Relaxed surfaces of AlNdSrO4 (I4mm)

Miller indices refer to the conventional cell with roughly a = 3.7 Å, c = 12.5 Å. A slab's termination, or an adsorbate's site, needn't be the most stable one. Unless it was free, the lattice is the bulk crystal's, which may come from another functional.

A (001) slab (3 Al, 3 Nd, 12 O and 3 Sr atoms), relaxed in r2SCAN with the first 7 atoms held:
21
Lattice="3.7355 0 0 0 3.7355 0 0 0 31.9181" pbc="T T F"
O 1.868 1.868 13.946
Nd 0 0 14.2
O 1.868 0 15.862
O 0 1.868 15.862
Al 1.868 1.868 15.987
Sr 0 0 17.71
O 1.868 1.868 17.972
O 0 0 7.663
Nd 1.868 1.868 8.009
O 1.868 0 9.604
O 0 1.868 9.604
Al 0 0 9.773
Sr 1.868 1.868 11.547
O 0 0 11.692
O 0 0 20.09
Nd 1.868 1.868 20.444
O 1.868 0 22.054
O 0 1.868 22.054
Al 0 0 22.254
Sr 1.868 1.868 24.02
O 0 0 24.116

A (110) slab (4 Al, 4 Nd, 16 O and 4 Sr atoms), relaxed in r2SCAN:
28
Lattice="5.2828 0 0 -2.6414 6.1864 0 0 0 26.0856" pbc="T T F"
O -1.088 6.006 8
Sr 2.621 1.822 8.919
O -0.044 1.948 9.021
Al 0.171 0.043 9.147
O 2.484 4.273 9.215
Nd -0.031 4.403 9.173
O 3.863 0.025 10.218
O -1.391 6.14 10.574
Al 2.647 0.12 11.716
Sr -0.02 1.797 11.713
O 2.634 2.063 11.73
O 0.014 4.218 11.677
Nd 2.602 4.459 11.72
O 1.382 6.139 12.942
O -1.259 6.139 13.144
Al 0.006 0.12 14.37
Sr 2.622 1.797 14.372
O -0.008 2.063 14.355
O 2.656 4.218 14.408
Nd -0.04 4.459 14.366
O 1.25 6.14 15.511
O 1.221 0.025 15.868
Al 2.813 0.043 16.939
O -0.157 4.273 16.87
Nd 2.61 4.403 16.912
O 2.598 1.948 17.065
Sr -0.021 1.822 17.167
O 1.554 6.006 18.086

A (100) slab (6 Al, 6 Nd, 24 O and 6 Sr atoms), relaxed in r2SCAN:
42
Lattice="3.7355 0 0 0 12.3729 0 0 0 24.8587" pbc="T T F"
O 1.868 5.923 7.544
O 1.868 0.022 7.705
Sr 0 7.983 7.779
Al 0 0.197 7.877
O 0 2.099 7.893
Nd 0 4.365 7.908
O 0 10.357 8.051
O 1.868 8.134 9.422
O 0 6.108 9.548
Nd 1.868 10.67 9.46
O 1.868 4.212 9.592
Al 1.868 6.203 9.565
O 0 0.03 9.688
Sr 1.868 1.786 9.668
O 1.868 6.154 11.434
Al 0 0.073 11.528
Sr 0 7.979 11.46
O 1.868 12.338 11.535
O 0 2.078 11.586
Nd 0 4.461 11.584
O 0 10.407 11.585
O 1.868 4.221 13.274
O 0 6.152 13.324
Al 1.868 6.259 13.33
O 1.868 8.264 13.273
Nd 1.868 10.648 13.275
Sr 1.868 1.793 13.399
O 0 12.341 13.425
O 1.868 6.216 15.171
Sr 0 7.973 15.191
Al 0 0.016 15.293
O 0 10.399 15.267
O 1.868 12.294 15.311
O 0 1.948 15.437
Nd 0 4.484 15.398
O 1.868 4.17 16.808
Al 1.868 6.383 16.982
O 1.868 8.285 16.966
Nd 1.868 10.552 16.951
Sr 1.868 1.796 17.08
O 0 6.208 17.153
O 0 12.109 17.315

A (114) slab (6 Al, 6 Nd, 24 O and 6 Sr atoms), relaxed in r2SCAN with the first 17 atoms held:
42
Lattice="5.2828 0 0 2.6414 8.1351 0 0 0 27.5721" pbc="T T F"
Nd 2.641 4.668 11.702
O 3.962 6.79 11.777
O 6.603 6.79 11.777
Sr 2.641 0.917 11.973
O 5.283 1.116 12.143
Al 5.283 6.027 12.863
O 2.641 2.76 13.546
Nd 5.283 2.953 13.711
O 3.962 5.074 13.786
O 6.603 5.074 13.786
Sr 2.641 7.337 13.982
O 5.283 7.536 14.152
Al 2.641 4.311 14.871
O 5.283 1.045 15.555
Nd 2.641 1.237 15.72
O 1.321 3.359 15.795
O 3.962 3.359 15.795
O 2.636 2.126 7.595
Sr 2.641 4.383 7.793
O 5.281 4.605 8.349
Al 2.641 1.361 9.083
O 1.335 0.354 9.71
O 3.947 0.355 9.709
O 2.641 5.997 9.694
Nd 5.283 6.322 9.708
Sr 5.283 2.628 9.764
O 2.642 2.788 10.271
Al 2.641 7.657 10.67
O 5.282 4.397 11.637
Sr 5.281 5.609 15.866
O 2.631 5.838 16.198
Al 5.286 2.656 16.945
O 5.283 7.428 17.626
Nd 2.627 7.654 17.592
O 1.311 1.629 17.918
O 3.965 1.652 17.9
Sr 2.636 4.001 17.95
O 5.309 4.206 18.117
Al 2.653 0.811 18.692
O 2.897 6.056 19.268
Nd 5.116 6.014 19.616
O 2.727 0.02 20.187

A (118) slab (8 Al, 8 Nd, 32 O and 8 Sr atoms), relaxed in r2SCAN with the first 21 atoms held:
56
Lattice="5.2828 0 0 2.6414 12.2435 0 0 0 26.1972" pbc="T T F"
Al 5.283 1.725 11.204
Sr 5.283 4.875 11.357
O 2.641 5.007 11.582
O 1.321 0.522 11.764
O 3.962 0.522 11.764
O 2.641 8.379 12.113
Nd 5.283 8.507 12.332
Al 5.283 11.689 12.539
Sr 2.641 2.596 12.691
O 5.283 2.728 12.917
O 3.962 10.486 13.099
O 6.603 10.486 13.099
O 5.283 6.099 13.447
Nd 2.641 6.228 13.666
Al 2.641 9.41 13.873
Sr 5.283 0.316 14.026
O 2.641 0.448 14.252
O 3.962 8.207 14.433
O 6.603 8.207 14.433
O 2.641 3.82 14.782
Nd 5.283 3.948 15.001
O 5.286 7.312 7.501
O 2.544 2.645 8.255
Nd 5.345 2.966 8.435
Sr 5.282 9.318 8.504
Al 5.281 6.174 8.724
O 1.297 5.021 9.039
O 4.001 4.995 9.014
O 2.637 9.449 9.113
O 5.298 0.785 9.403
Nd 2.638 0.87 9.731
Al 2.648 3.979 9.73
Sr 2.64 7.169 9.89
O 5.274 7.223 10.27
O 1.312 2.83 10.497
O 3.968 2.814 10.459
O 5.282 10.639 10.717
Nd 2.642 10.735 10.913
Al 5.285 7.111 15.205
Sr 5.279 10.241 15.441
O 2.659 10.441 15.681
O 1.31 5.865 15.764
O 3.984 5.858 15.771
O 5.288 1.46 16.197
Nd 2.621 1.701 16.216
Al 2.643 4.874 16.687
Sr 2.647 7.945 16.71
O 5.287 8.047 16.86
O 1.318 3.595 17.175
O 3.946 3.564 17.184
O 5.537 11.942 17.3
Al 5.289 2.581 17.693
Nd 7.729 11.777 17.667
Sr 5.288 5.944 18.074
O 2.646 5.979 18.122
O 5.351 1.362 18.865
